Relaxed structures from a DFT study of an O vacancy near the interface of Al2O3 on GaN(0001)

They can include metastable forms and reference structures, such as a clean host or a free molecule. Learned potentials proposed many of the starting structures, and made any amorphous part.

A reaction's end (Al52Ga75H6N75O78, charge +2), relaxed in r2SCAN:
286
Lattice="11.4785 0 0 -0.4415 11.47 0 -0.3313 -0.3754 23.6772" pbc="T T T"
N 7.859 5.5 0.038
N 0.798 10.094 0.042
N 8.737 2.46 0.117
N 2.523 4.009 0.095
N 10.955 4.789 0.139
N 6.539 0.175 0.241
N 0.337 1.691 0.202
N 4.751 6.268 0.169
N 6.96 8.557 0.155
N 3.903 9.367 0.199
N 1.684 7.064 0.258
N 10.047 7.835 0.288
N 9.158 10.892 0.292
Ga 5.162 1.489 0.684
Ga 2.158 2.196 0.716
Ga 7.354 3.741 0.684
Ga 10.472 3.009 0.78
Ga 4.314 4.471 0.76
Ga 1.225 5.247 0.817
Ga 9.573 6.009 0.81
Ga 6.555 6.754 0.781
Ga 3.481 7.573 0.828
Ga 0.342 8.361 0.837
Ga 5.669 9.832 0.838
Ga 2.545 10.632 0.758
Ga 10.968 11.341 0.809
Ga 8.299 0.734 0.86
Ga 8.684 9.086 0.89
N 5.184 1.445 2.675
N 2.111 2.204 2.686
N 10.498 2.973 2.731
N 7.393 3.732 2.686
N 4.306 4.493 2.724
N 6.528 6.79 2.742
N 2.539 10.625 2.721
N 8.284 0.694 2.788
N 1.226 5.265 2.756
N 9.607 6.018 2.761
N 3.436 7.564 2.766
N 0.351 8.333 2.773
N 8.719 9.092 2.815
N 5.646 9.857 2.775
N 10.951 11.376 2.752
Ga 5.638 3.217 3.34
Ga 6.504 0.187 3.376
Ga 3.431 0.938 3.352
Ga 0.351 1.699 3.365
Ga 8.723 2.485 3.377
Ga 2.548 3.978 3.367
Ga 10.938 4.751 3.389
Ga 7.836 5.501 3.37
Ga 4.761 6.274 3.367
Ga 1.669 7.046 3.397
Ga 10.055 7.806 3.393
Ga 6.953 8.57 3.415
Ga 3.868 9.359 3.38
Ga 0.794 10.113 3.407
Ga 9.175 10.886 3.403
N 6.51 0.179 5.333
N 3.421 0.934 5.318
N 0.344 1.692 5.327
N 8.733 2.466 5.34
N 5.637 3.22 5.309
N 2.538 3.982 5.333
N 10.939 4.747 5.346
N 7.841 5.515 5.332
N 4.755 6.288 5.329
N 1.658 7.04 5.349
N 10.055 7.807 5.349
N 3.863 9.356 5.338
N 6.958 8.587 5.367
N 0.78 10.103 5.355
N 9.174 10.879 5.357
Ga 4.312 4.496 5.931
Ga 3.423 7.567 5.948
Ga 11.383 -0.087 5.986
Ga 8.278 0.677 5.97
Ga 5.182 1.445 5.958
Ga 2.1 2.199 5.975
Ga 10.503 2.962 5.975
Ga 7.399 3.731 5.955
Ga 1.22 5.258 5.985
Ga 9.61 6.021 5.961
Ga 6.524 6.796 5.96
Ga 0.339 8.318 5.985
Ga 8.739 9.09 5.977
Ga 5.627 9.872 5.972
Ga 2.539 10.627 5.978
N -0.087 -0.103 7.946
N 8.272 0.661 7.937
N 5.169 1.448 7.92
N 2.094 2.196 7.948
N 10.51 2.951 7.944
N 7.403 3.727 7.919
N 4.313 4.507 7.89
N 9.608 6.014 7.921
N 6.531 6.814 7.929
N 3.412 7.573 7.906
N 0.337 8.306 7.946
N 8.753 9.086 7.94
N 5.62 9.885 7.94
N 2.526 10.624 7.939
N 1.213 5.256 7.968
Ga 8.736 2.441 8.536
Ga 5.626 3.226 8.516
Ga 2.565 3.978 8.537
Ga 7.849 5.513 8.528
Ga 4.741 6.303 8.476
Ga 6.97 8.629 8.516
Ga 3.849 9.352 8.547
Ga 6.495 0.205 8.589
Ga 3.418 0.925 8.581
Ga 0.337 1.662 8.604
Ga 10.906 4.743 8.576
Ga 1.666 7.051 8.572
Ga 10.059 7.782 8.577
Ga 0.776 10.078 8.598
Ga 9.184 10.879 8.573
N 4.755 6.338 10.425
N 8.743 2.439 10.483
N 5.623 3.248 10.473
N 2.607 3.98 10.512
N 7.819 5.518 10.512
N 10.057 7.745 10.542
N 6.974 8.673 10.493
N 3.835 9.354 10.501
N 9.198 10.884 10.526
N 6.45 0.256 10.58
N 3.391 0.919 10.557
N 0.33 1.625 10.6
N 10.879 4.739 10.57
N 1.686 7.023 10.569
N 0.782 10.012 10.569
Ga 6.52 6.866 10.904
Ga 7.406 3.7 11.024
Ga 1.225 5.212 11.017
Ga 10.482 2.92 11.13
Ga 4.375 4.57 11.061
Ga 3.455 7.578 11.135
Ga 8.78 9.11 11.084
Ga 5.592 9.919 11.09
Ga 8.276 0.664 11.193
Ga 5.09 1.542 11.211
Ga 2.095 2.209 11.151
Ga 0.327 8.233 11.241
Ga 2.513 10.598 11.187
Ga 9.541 6.011 11.264
Ga -0.525 11.271 11.272
H 8.336 0.619 12.729
O 6.544 7.22 12.849
H 3.706 7.496 12.766
O 7.359 3.333 12.867
O 4.949 4.908 12.901
O 1.177 5.013 12.865
O 9.046 8.955 12.92
O 5.252 9.889 12.922
O 1.837 2.408 12.986
O 4.607 2.149 13.05
O 10.444 2.987 13.079
O 9.017 6.102 13.139
O -0.269 10.703 13.071
O 2.535 10.792 13.075
H 6.266 6.34 13.182
O 0.21 7.84 13.163
Al 5.723 3.379 13.712
Al 8.245 7.65 13.736
Al 0.58 3.542 13.785
Al 8.8 2.872 13.86
Al 0.828 6.366 13.943
Al 5.318 8.444 13.987
Al 4.077 10.872 14.017
Al 10.583 9.213 14.056
Al 4.012 5.649 14.247
Al 3.014 2.378 14.337
Al 1.11 11.137 14.257
O 8.675 1.331 14.761
O -0.28 5.208 14.835
O 2.426 6.282 14.783
O 6.974 8.596 14.836
Al 9.35 5.692 14.928
O 5.071 6.87 14.949
O 5.596 0.441 14.951
O 4.096 3.947 14.986
O 4.199 9.396 15.048
O 3.163 0.723 15.127
O 0.453 0.79 15.145
O 9.624 7.614 15.092
O 6.58 2.984 15.243
O 8.945 3.987 15.168
O 0.702 9.636 15.211
O 9.449 10.243 15.2
O 1.505 3.107 15.298
Al 10.18 0.499 15.369
Al 7.054 1.157 15.579
O 7.479 5.92 15.574
Al 7.987 9.63 15.953
Al 6.523 7.295 16.173
Al 7.451 4.205 16.297
Al 4.554 0.847 16.482
Al 0.7 1.997 16.591
Al 2.343 6.537 16.563
O 7.265 11.071 16.556
Al -0.186 5.077 16.652
O 10.384 1.448 16.821
Al 4.347 4.027 16.781
Al 4.029 9.164 16.765
O 9.676 5.808 16.907
O 0.663 6.549 16.897
O 2.533 8.248 16.873
Al 0.938 9.157 16.889
Al 9.629 7.594 17.062
O 7.952 8.231 17.059
O 6.182 1.431 17.183
O 3.848 2.396 17.196
O 5.298 8.002 17.331
O 5.934 4.582 17.385
O 3.212 5.271 17.412
O 10.725 8.95 17.418
O 0.046 3.555 17.456
O 3.993 10.79 17.466
O 8.511 3.805 17.758
Al 9.589 2.454 18
Al 7.172 0.363 18.08
O 1.576 1.406 18.081
O 1.537 9.892 18.463
O 8.521 1.195 18.733
Al 9.052 5.345 18.698
Al 3.282 2.32 18.901
O 9.69 7.199 18.953
Al 5.069 7.68 19.085
Al 10.284 9.363 19.116
Al 1.548 0.01 19.213
Al 5.889 4.648 19.248
O 2.141 3.69 19.31
O 8.682 10.136 19.337
O 5.92 10.811 19.257
O -0.621 11.067 19.306
Al 0.326 3.494 19.374
O 10.733 4.976 19.366
Al 2.924 5.332 19.406
O 4.64 6.019 19.431
O 1.678 6.659 19.44
O 3.745 8.842 19.359
Al 4.108 10.687 19.39
O 10.587 2.22 19.479
O 3.406 0.628 19.596
O 4.787 3.273 19.63
Al 1.936 8.468 19.633
Al 9.872 0.536 19.691
O 7.545 5.205 19.708
Al -0.199 6.674 19.794
O 6.505 8.109 19.926
Al 7.123 9.701 19.881
O 0.104 8.507 20.045
O 1.586 -0.262 21.137
O 6.73 2.101 21.328
O 0.543 3.655 21.296
O 3.038 5.14 21.308
O 3.975 10.626 21.323
O 9.322 0.642 21.413
O 2.039 8.669 21.449
O 5.8 4.773 21.5
O 10.764 6.311 21.526
O 3.408 2.299 21.569
Al 5.229 2.935 21.56
O 8.972 3.861 21.58
O 7.252 9.764 21.643
Al 3.165 0.474 21.698
Al 7.608 5.135 21.663
O 8.018 6.928 21.722
O 4.822 7.655 21.725
O 10.036 9.274 21.731
Al 0.48 9.612 21.779
Al 8.34 2.143 21.909
Al 2.233 3.648 21.891
Al 10.612 4.52 21.945
Al 6.632 8.077 21.9
Al 4.475 5.903 21.987
Al 3.657 9.012 22.031
Al 9.63 7.531 22.14
Al 8.773 10.489 22.154
H 6.244 -0.23 22.897
H -0.015 1.293 22.857
H 1.352 6.71 22.914
N 3.094 0.514 23.662
N 5.262 2.87 23.653

A reaction's end (Al52Ga75H6N75O78, charge +2), relaxed in r2SCAN:
286
Lattice="11.4785 0 0 -0.4415 11.47 0 -0.3313 -0.3754 23.6772" pbc="T T T"
N 7.857 5.497 0.037
N 0.798 10.089 0.043
N 8.736 2.458 0.116
N 2.525 4.007 0.092
N 10.955 4.785 0.138
N 6.536 0.172 0.24
N 0.335 1.69 0.198
N 4.751 6.264 0.17
N 6.96 8.555 0.158
N 3.904 9.362 0.201
N 1.683 7.061 0.261
N 10.046 7.833 0.294
N 9.157 10.892 0.291
Ga 5.159 1.487 0.679
Ga 2.156 2.194 0.709
Ga 7.352 3.738 0.68
Ga 10.47 3.006 0.777
Ga 4.313 4.468 0.758
Ga 1.224 5.244 0.815
Ga 9.571 6.005 0.806
Ga 6.554 6.751 0.779
Ga 3.48 7.57 0.827
Ga 0.342 8.358 0.839
Ga 5.667 9.829 0.838
Ga 2.545 10.628 0.755
Ga 10.967 11.339 0.804
Ga 8.297 0.732 0.856
Ga 8.683 9.086 0.888
N 5.177 1.446 2.671
N 2.103 2.203 2.681
N 10.49 2.972 2.729
N 7.386 3.731 2.683
N 4.3 4.493 2.723
N 6.52 6.788 2.742
N 2.534 10.623 2.721
N 10.944 11.377 2.747
N 8.278 0.694 2.784
N 1.219 5.265 2.757
N 9.599 6.016 2.757
N 3.429 7.563 2.768
N 0.345 8.331 2.776
N 8.712 9.093 2.812
N 5.639 9.857 2.776
Ga 3.425 0.94 3.344
Ga 5.632 3.217 3.339
Ga 6.498 0.19 3.37
Ga 0.343 1.7 3.36
Ga 8.714 2.486 3.375
Ga 2.541 3.976 3.361
Ga 10.928 4.75 3.384
Ga 7.829 5.499 3.366
Ga 4.754 6.274 3.366
Ga 1.664 7.046 3.397
Ga 10.045 7.804 3.387
Ga 6.947 8.57 3.409
Ga 3.86 9.357 3.379
Ga 0.785 10.115 3.399
Ga 9.167 10.887 3.399
N 6.5 0.185 5.325
N 3.411 0.939 5.311
N 0.33 1.694 5.323
N 8.718 2.47 5.339
N 5.627 3.224 5.309
N 2.528 3.982 5.328
N 10.919 4.748 5.341
N 7.828 5.515 5.327
N 4.741 6.291 5.333
N 10.038 7.806 5.342
N 3.85 9.355 5.344
N 0.764 10.108 5.346
N 1.647 7.042 5.357
N 6.948 8.588 5.359
N 9.162 10.882 5.353
Ga 4.301 4.496 5.928
Ga 11.367 -0.084 5.983
Ga 8.267 0.681 5.967
Ga 5.171 1.448 5.953
Ga 2.086 2.199 5.969
Ga 10.488 2.962 5.972
Ga 7.388 3.737 5.962
Ga 1.201 5.25 5.967
Ga 9.591 6.023 5.964
Ga 6.516 6.797 5.952
Ga 3.414 7.566 5.954
Ga 0.316 8.326 5.967
Ga 8.726 9.093 5.973
Ga 5.624 9.877 5.956
Ga 2.521 10.636 5.961
N -0.106 -0.1 7.944
N 8.26 0.667 7.933
N 5.154 1.451 7.914
N 2.074 2.2 7.941
N 10.491 2.949 7.94
N 7.387 3.739 7.927
N 4.297 4.509 7.892
N 1.183 5.242 7.947
N 9.58 6.018 7.925
N 6.518 6.818 7.914
N 3.396 7.574 7.946
N 0.303 8.319 7.927
N 8.734 9.091 7.932
N 5.618 9.895 7.918
N 2.499 10.64 7.922
Ga 8.717 2.446 8.54
Ga 5.613 3.226 8.522
Ga 2.546 3.979 8.528
Ga 4.761 6.288 8.47
Ga 1.598 7.038 8.503
Ga 6.954 8.623 8.522
Ga 3.848 9.404 8.487
Ga 6.486 0.213 8.583
Ga 3.401 0.938 8.575
Ga 0.317 1.664 8.604
Ga 10.872 4.74 8.573
Ga 7.82 5.529 8.562
Ga 10.027 7.788 8.58
Ga 0.755 10.083 8.595
Ga 9.165 10.879 8.576
N 8.721 2.446 10.485
N 5.6 3.254 10.475
N 2.58 3.983 10.496
N 7.772 5.541 10.54
N 4.744 6.343 10.464
N 1.616 7.014 10.524
N 10.029 7.75 10.541
N 6.955 8.674 10.465
N 3.825 9.398 10.466
N 9.182 10.886 10.53
N 6.435 0.261 10.565
N 3.376 0.927 10.551
N 0.311 1.623 10.6
N 10.847 4.739 10.562
N 0.768 10.01 10.566
Ga 3.385 7.602 10.705
Ga 7.385 3.716 11.035
Ga 1.189 5.196 11.006
Ga 2.074 2.212 11.143
Ga 10.46 2.919 11.135
Ga 4.34 4.56 11.082
Ga 6.494 6.89 11.098
Ga 8.747 9.113 11.099
Ga 5.606 9.92 11.089
Ga 8.257 0.67 11.196
Ga 5.083 1.541 11.21
Ga 0.285 8.24 11.25
Ga 2.489 10.62 11.184
Ga 9.509 6.016 11.274
Ga -0.545 11.268 11.284
H 8.301 0.605 12.73
O 1.156 5.005 12.844
O 7.357 3.315 12.866
O 4.879 4.851 12.89
O 6.539 7.439 12.867
H 3.142 8.47 12.94
O 9.061 8.952 12.929
O 5.226 9.925 12.902
O 1.845 2.404 12.978
H 3.107 7.725 13.046
O 4.618 2.11 13.059
O 10.444 2.979 13.08
O 9.01 6.112 13.14
O -0.269 10.687 13.078
O 2.536 10.754 13.076
O 0.225 7.818 13.156
Al 5.731 3.357 13.717
Al 8.159 7.651 13.68
Al 0.584 3.537 13.784
Al 8.799 2.882 13.873
Al 0.839 6.345 13.947
Al 5.471 8.479 13.978
Al 4.09 10.899 14.028
Al 10.564 9.178 14.075
Al 3.028 2.355 14.327
Al 4.12 5.601 14.304
Al 1.108 11.101 14.264
O 2.491 6.257 14.716
O 8.701 1.332 14.762
O -0.265 5.184 14.827
Al 9.351 5.719 14.927
O 7.02 8.635 14.913
O 5.628 0.447 14.97
O 4.154 3.908 15.019
O 5.077 6.902 14.978
O 4.269 9.408 15.033
O 3.199 0.697 15.112
O 9.643 7.617 15.099
O 0.486 0.775 15.163
O 6.619 2.979 15.244
O 8.954 4.01 15.166
O 0.718 9.597 15.207
O 9.481 10.252 15.226
O 1.535 3.096 15.286
Al 10.207 0.508 15.373
Al 7.086 1.16 15.596
O 7.504 5.931 15.644
Al 8.035 9.644 16.006
Al 6.548 7.314 16.196
Al 7.467 4.211 16.307
Al 4.584 0.84 16.493
Al 2.413 6.543 16.505
Al 0.728 2.01 16.6
Al -0.141 5.099 16.64
O 7.303 11.091 16.584
Al 4.079 9.168 16.741
O 10.405 1.492 16.809
Al 4.367 3.997 16.812
O 0.719 6.59 16.788
O 2.592 8.245 16.848
O 9.729 5.812 16.926
Al 0.965 9.095 16.881
Al 9.647 7.593 17.06
O 7.988 8.246 17.111
O 6.201 1.439 17.2
O 3.854 2.371 17.213
O 5.949 4.554 17.406
O 3.226 5.263 17.394
O 5.331 8.017 17.356
O 10.752 8.932 17.428
O 0.117 3.589 17.459
O 4.019 10.782 17.472
O 8.534 3.812 17.763
Al 9.59 2.451 18.01
Al 7.183 0.37 18.101
O 1.589 1.401 18.093
O 1.553 9.863 18.456
Al 9.073 5.349 18.703
O 8.537 1.195 18.75
Al 3.289 2.304 18.918
O 9.71 7.201 18.973
Al 5.079 7.676 19.096
Al 10.296 9.35 19.117
Al 1.563 -0.012 19.202
O 2.162 3.688 19.321
Al 5.902 4.642 19.261
O 5.934 10.805 19.269
O -0.607 11.058 19.294
Al 0.345 3.498 19.369
O 10.745 4.973 19.388
Al 2.928 5.334 19.399
O 4.644 6.013 19.428
O 1.672 6.656 19.422
O 3.755 8.833 19.387
O 8.699 10.135 19.352
Al 4.123 10.673 19.396
O 10.609 2.22 19.47
O 3.416 0.609 19.601
O 4.8 3.26 19.638
Al 1.947 8.462 19.642
Al 9.895 0.532 19.697
O 7.56 5.204 19.712
Al -0.193 6.674 19.818
O 6.515 8.101 19.939
Al 7.138 9.69 19.882
O 0.115 8.51 20.067
O 1.594 -0.28 21.133
O 6.736 2.092 21.331
O 0.551 3.648 21.297
O 3.04 5.144 21.307
O 3.985 10.621 21.334
O 9.34 0.643 21.417
O 5.806 4.769 21.495
O 10.774 6.31 21.544
O 2.047 8.651 21.46
O 3.409 2.291 21.564
Al 5.234 2.927 21.556
O 8.977 3.856 21.581
O 7.258 9.761 21.646
Al 3.168 0.463 21.694
Al 7.615 5.132 21.662
O 8.024 6.924 21.73
O 4.83 7.647 21.731
O 10.039 9.269 21.74
Al 0.485 9.598 21.777
Al 8.346 2.138 21.908
Al 2.24 3.646 21.886
Al 10.618 4.514 21.941
Al 6.637 8.074 21.902
Al 4.48 5.898 21.988
Al 3.665 9.005 22.031
Al 9.633 7.529 22.147
Al 8.778 10.487 22.152
H 6.24 -0.236 22.896
H -0.019 1.293 22.854
H 1.352 6.708 22.917
N 5.261 2.867 23.649
N 3.091 0.511 23.661

A reaction's end (Al52Ga75H6N75O78, charge +2), relaxed in r2SCAN:
286
Lattice="11.4785 0 0 -0.4415 11.47 0 -0.3313 -0.3754 23.6772" pbc="T T T"
N 7.859 5.501 0.04
N 0.798 10.096 0.043
N 8.738 2.462 0.116
N 2.524 4.009 0.098
N 10.957 4.79 0.139
N 6.539 0.177 0.241
N 0.337 1.693 0.203
N 4.752 6.268 0.171
N 6.962 8.558 0.157
N 3.905 9.369 0.199
N 1.685 7.065 0.259
N 10.049 7.837 0.287
N 9.159 10.894 0.291
Ga 5.162 1.49 0.685
Ga 2.159 2.197 0.718
Ga 7.354 3.742 0.684
Ga 10.473 3.01 0.779
Ga 4.315 4.472 0.761
Ga 1.226 5.249 0.818
Ga 9.574 6.011 0.808
Ga 6.556 6.755 0.781
Ga 3.483 7.575 0.826
Ga 0.344 8.363 0.836
Ga 5.67 9.833 0.837
Ga 2.547 10.633 0.757
Ga 10.968 11.343 0.809
Ga 8.3 0.735 0.858
Ga 8.686 9.087 0.888
N 5.184 1.448 2.677
N 2.111 2.206 2.689
N 10.498 2.976 2.731
N 7.393 3.735 2.687
N 4.306 4.495 2.726
N 6.528 6.792 2.743
N 2.54 10.627 2.721
N 8.284 0.697 2.787
N 1.226 5.268 2.758
N 9.607 6.021 2.759
N 3.437 7.567 2.766
N 0.352 8.336 2.773
N 8.72 9.095 2.814
N 5.647 9.86 2.774
N 10.951 11.379 2.752
Ga 5.638 3.22 3.342
Ga 6.505 0.19 3.375
Ga 3.431 0.94 3.351
Ga 0.35 1.702 3.364
Ga 8.723 2.488 3.377
Ga 2.548 3.981 3.369
Ga 10.937 4.754 3.388
Ga 7.837 5.504 3.368
Ga 4.761 6.277 3.366
Ga 1.67 7.05 3.396
Ga 10.056 7.808 3.391
Ga 6.953 8.574 3.413
Ga 3.868 9.362 3.378
Ga 0.794 10.116 3.406
Ga 9.175 10.889 3.402
N 6.51 0.184 5.332
N 3.421 0.937 5.319
N 0.342 1.696 5.328
N 8.732 2.469 5.341
N 5.637 3.226 5.314
N 2.538 3.986 5.338
N 10.936 4.751 5.346
N 7.841 5.519 5.33
N 4.754 6.292 5.33
N 1.658 7.045 5.349
N 10.055 7.81 5.347
N 3.862 9.36 5.337
N 6.957 8.593 5.365
N 0.78 10.108 5.355
N 9.174 10.884 5.356
Ga 4.312 4.502 5.934
Ga 3.423 7.572 5.948
Ga 11.382 -0.084 5.986
Ga 8.277 0.681 5.971
Ga 5.182 1.448 5.956
Ga 2.099 2.2 5.972
Ga 10.502 2.966 5.976
Ga 7.402 3.738 5.955
Ga 1.216 5.264 5.981
Ga 9.608 6.026 5.963
Ga 6.525 6.801 5.955
Ga 0.337 8.323 5.984
Ga 8.74 9.094 5.973
Ga 5.626 9.876 5.97
Ga 2.539 10.63 5.979
N -0.09 -0.099 7.947
N 8.271 0.667 7.94
N 5.168 1.452 7.92
N 2.09 2.197 7.947
N 10.509 2.955 7.946
N 7.407 3.737 7.921
N 4.311 4.516 7.903
N 9.603 6.02 7.924
N 6.531 6.822 7.92
N 3.411 7.578 7.907
N 0.337 8.311 7.944
N 8.754 9.091 7.934
N 5.617 9.892 7.936
N 2.526 10.63 7.94
N 1.206 5.263 7.964
Ga 8.736 2.447 8.539
Ga 5.635 3.227 8.5
Ga 2.549 3.981 8.517
Ga 7.842 5.527 8.54
Ga 4.75 6.321 8.475
Ga 6.971 8.634 8.51
Ga 3.848 9.358 8.548
Ga 6.494 0.209 8.59
Ga 3.417 0.93 8.582
Ga 0.332 1.663 8.605
Ga 10.9 4.749 8.577
Ga 1.663 7.058 8.571
Ga 10.056 7.789 8.578
Ga 0.775 10.083 8.599
Ga 9.182 10.88 8.575
N 4.763 6.348 10.438
N 8.739 2.447 10.488
N 5.632 3.255 10.473
N 2.589 3.981 10.504
N 7.807 5.535 10.52
N 10.055 7.753 10.54
N 6.976 8.693 10.466
N 3.834 9.353 10.504
N 9.195 10.888 10.529
N 6.445 0.268 10.582
N 3.392 0.927 10.563
N 0.325 1.625 10.601
N 10.876 4.743 10.572
N 1.681 7.028 10.565
N 0.785 10.018 10.568
Ga 4.358 4.568 10.93
Ga 7.416 3.717 11.033
Ga 1.214 5.223 11.023
Ga 6.529 6.907 10.98
Ga 10.482 2.923 11.133
Ga 3.445 7.581 11.143
Ga 8.771 9.114 11.091
Ga 5.598 9.922 11.087
Ga 8.274 0.668 11.196
Ga 5.09 1.553 11.213
Ga 2.086 2.206 11.153
Ga 0.321 8.24 11.242
Ga 2.515 10.6 11.189
Ga 9.536 6.02 11.267
Ga -0.53 11.266 11.278
H 8.332 0.62 12.731
O 6.479 7.239 12.848
H 3.668 7.455 12.777
O 7.362 3.331 12.879
O 1.192 5.023 12.872
H 5.749 5.809 12.927
O 9.009 8.916 12.923
O 5.257 9.88 12.909
O 4.59 2.253 13.032
O 1.828 2.416 12.983
O 5.083 5.029 12.983
O 10.447 2.994 13.08
O 9.008 6.087 13.132
O -0.284 10.673 13.069
O 2.539 10.794 13.078
O 0.202 7.833 13.156
Al 8.12 7.601 13.667
Al 5.762 3.369 13.763
Al 0.579 3.553 13.791
Al 8.812 2.877 13.872
Al 0.815 6.371 13.95
Al 5.364 8.386 13.936
Al 4.098 10.823 14.006
Al 10.536 9.168 14.058
Al 3.003 2.376 14.334
Al 3.989 5.689 14.348
Al 1.096 11.114 14.251
O 8.677 1.331 14.76
O -0.282 5.208 14.839
O 2.393 6.29 14.823
O 6.969 8.582 14.849
O 5.587 0.453 14.912
Al 9.339 5.715 14.925
O 4.11 3.969 14.973
O 5.05 6.877 15.025
O 4.22 9.359 15.023
O 3.155 0.738 15.133
O 0.451 0.79 15.127
O 9.637 7.611 15.092
O 8.953 3.997 15.174
O 0.707 9.629 15.217
O 9.446 10.237 15.192
O 6.596 2.976 15.275
O 1.509 3.111 15.298
Al 10.181 0.489 15.362
Al 7.055 1.131 15.577
O 7.478 5.918 15.587
Al 7.99 9.612 15.942
Al 6.522 7.297 16.186
Al 7.468 4.212 16.315
Al 4.54 0.837 16.466
O 7.262 11.057 16.541
Al 0.701 1.989 16.585
Al 2.317 6.537 16.608
Al -0.206 5.066 16.656
Al 4.038 9.145 16.738
O 10.388 1.432 16.818
Al 4.358 4.027 16.789
O 9.664 5.806 16.918
O 0.643 6.528 16.945
O 2.529 8.247 16.887
Al 0.943 9.178 16.899
Al 9.641 7.596 17.054
O 7.963 8.23 17.068
O 6.168 1.4 17.173
O 3.851 2.399 17.187
O 5.941 4.578 17.396
O 3.218 5.267 17.415
O 5.309 8.015 17.355
O 10.733 8.954 17.423
O 3.985 10.772 17.445
O 0.034 3.541 17.454
O 8.517 3.799 17.77
Al 9.596 2.445 17.995
Al 7.172 0.346 18.071
O 1.577 1.402 18.077
O 1.545 9.897 18.475
O 8.521 1.184 18.72
Al 9.056 5.348 18.703
Al 3.281 2.318 18.893
O 9.699 7.205 18.96
Al 5.069 7.683 19.097
Al 10.28 9.35 19.121
Al 1.545 0.012 19.219
O 5.915 10.8 19.249
O 2.139 3.686 19.308
Al 5.892 4.65 19.257
O 8.68 10.133 19.343
O -0.622 11.058 19.311
Al 0.324 3.488 19.375
O 10.736 4.972 19.369
Al 2.93 5.324 19.416
O 4.641 6.019 19.439
O 1.691 6.657 19.447
O 3.745 8.84 19.381
Al 4.101 10.681 19.377
O 10.587 2.211 19.479
O 3.409 0.629 19.589
O 4.783 3.276 19.629
Al 1.94 8.469 19.641
Al 9.867 0.527 19.688
O 7.548 5.207 19.712
Al -0.19 6.672 19.791
O 6.507 8.104 19.937
Al 7.12 9.697 19.883
O 0.11 8.505 20.049
O 1.588 -0.258 21.14
O 6.731 2.103 21.328
O 0.544 3.648 21.297
O 3.041 5.133 21.313
O 3.976 10.631 21.323
O 9.319 0.642 21.411
O 5.802 4.772 21.5
O 10.77 6.309 21.526
O 2.039 8.671 21.458
O 3.41 2.297 21.572
Al 5.229 2.934 21.56
O 8.974 3.861 21.581
O 7.25 9.765 21.646
Al 3.169 0.473 21.699
Al 7.611 5.135 21.664
O 8.022 6.928 21.727
O 4.823 7.653 21.731
O 10.037 9.274 21.73
Al 0.481 9.614 21.778
Al 8.341 2.143 21.907
Al 2.234 3.643 21.895
Al 10.615 4.519 21.944
Al 6.634 8.076 21.902
Al 4.477 5.902 21.989
Al 3.66 9.015 22.027
Al 9.635 7.53 22.138
Al 8.773 10.489 22.152
H 6.244 -0.228 22.897
H -0.013 1.295 22.858
H 1.353 6.711 22.915
N 3.094 0.516 23.666
N 5.263 2.871 23.655
